Relaxed surfaces of Ba2La2Se5 (Cmcm)

Miller indices refer to the conventional cell with roughly a = 4.4 Å, b = 14.5 Å, c = 19.0 Å. A slab's termination, or an adsorbate's site, needn't be the most stable one. Unless it was free, the lattice is the bulk crystal's, which may come from another functional.

A (001) slab (4 Ba, 4 La and 10 Se atoms), relaxed in r2SCAN+rVV10 with the first 8 atoms held:
18
Lattice="4.3881 0 0 2.194 7.4816 0 0 0 32.3347" pbc="T T F"
Ba 0 0 12.498
Se 2.194 2.232 13.386
La 4.388 4.012 14.538
Se 2.194 5.917 15.24
Ba 2.194 0.239 17.095
Se 4.388 2.585 17.095
Se 2.194 5.917 18.951
La 4.388 4.012 19.652
Se 2.194 4.77 7.929
Ba 4.388 6.846 8.402
Se 4.388 1.481 9.684
La 2.194 3.426 10.382
Se 4.388 5.261 11.56
Se 2.194 2.149 20.76
Ba 2.194 7.412 21.802
Se 4.388 5.172 22.526
La 2.194 3.29 23.53
Se 4.388 1.701 24.44

A (132) slab (16 Ba, 16 La and 40 Se atoms), relaxed in r2SCAN+rVV10:
72
Lattice="9.9649 0 0 -4.1679 19.535 0 0 0 28.8995" pbc="T T F"
Se -0.236 2.856 8.025
La 7.209 3.691 8.878
Se 4.432 4.599 9.4
Ba 1.267 5.144 9.593
Se -0.632 10.307 9.619
Se 1.118 14.077 9.679
Ba 4.254 15.088 9.703
Se 3.308 0.304 9.799
Ba 2.369 10.813 9.83
Se 5.362 12.078 9.885
La -1.688 12.913 9.867
Se -2.576 15.911 9.904
Se 3.024 17.902 9.925
Ba 0.065 0.297 9.96
La 0.221 17.169 10.031
Se 8.11 6.042 10.318
Se 7.133 1.916 11.109
La 5.338 6.888 11.176
Se 2.443 7.527 11.481
La 4.205 2.398 11.551
Se 1.481 3.412 12.416
Ba -0.396 9.098 12.573
Se 6.367 9.103 12.777
La 5.316 11.835 12.849
Se -1.841 13.05 12.78
Ba 1.297 14.013 12.91
La -2.774 16.135 12.923
Se 0.096 16.921 12.936
Ba 8.358 4.189 12.951
Se 2.423 11.051 12.996
Se 4.419 14.867 12.986
Se -3.812 18.863 13.019
Ba 2.93 18.769 13.081
Se 5.195 5.004 13.363
Se 4.253 0.849 14.127
La 2.381 5.925 14.111
La 1.427 1.386 14.789
Se -0.445 6.462 14.773
Se 8.578 2.308 15.537
Ba 6.675 8.077 15.818
Ba 5.415 3.122 15.949
Se 3.453 7.984 15.881
Se 5.186 11.979 15.913
Se -2.783 15.796 15.903
Se -0.456 9.925 15.963
La 2.414 10.711 15.977
Ba -1.657 12.834 15.989
Se 1.481 13.796 16.119
La 4.289 15.012 16.051
Se 3.238 17.744 16.122
Ba 0.036 17.749 16.326
Se 2.327 3.9 16.484
La -0.397 4.913 17.349
Se -2.802 19.319 17.418
La 8.435 0.423 17.724
Se 6.64 5.395 17.791
Se 5.663 1.269 18.581
Ba 3.743 7.014 18.94
La -0.581 9.677 18.869
Se 6.581 8.944 18.974
Se 2.216 10.935 18.996
La 1.328 13.934 19.033
Se 4.243 14.768 19.014
Se 0.501 7.007 19.1
Ba -2.729 16.033 19.07
Ba 5.352 11.759 19.196
Se -1.478 12.769 19.22
Ba 2.541 2.168 19.306
Se 0.272 16.539 19.28
Se 9.341 2.712 19.5
La 6.564 3.62 20.022
Se 4.044 4.455 20.874
